Relaxed crystal structures

Rb2SnCl6 (Fm-3m), relaxed in r2SCAN:
{"group": "Fm-3m", "cell": {"a": 10.18}, "sites": [["Rb", "8c", 0.25, 0.25, 0.25], ["Sn", "4a", 0, 0, 0], ["Cl", "24e", 0.2405, 0, 0]]}

Rb2SnI6 (Fm-3m), relaxed in r2SCAN:
{"group": "Fm-3m", "cell": {"a": 11.702}, "sites": [["Rb", "8c", 0.25, 0.25, 0.25], ["Sn", "4a", 0, 0, 0], ["I", "24e", 0.2458, 0, 0]]}

Rb2SeCl6 (Fm-3m), relaxed in r2SCAN:
{"group": "Fm-3m", "cell": {"a": 10.077}, "sites": [["Rb", "8c", 0.25, 0.25, 0.25], ["Se", "4a", 0, 0, 0], ["Cl", "24e", 0.2399, 0, 0]]}
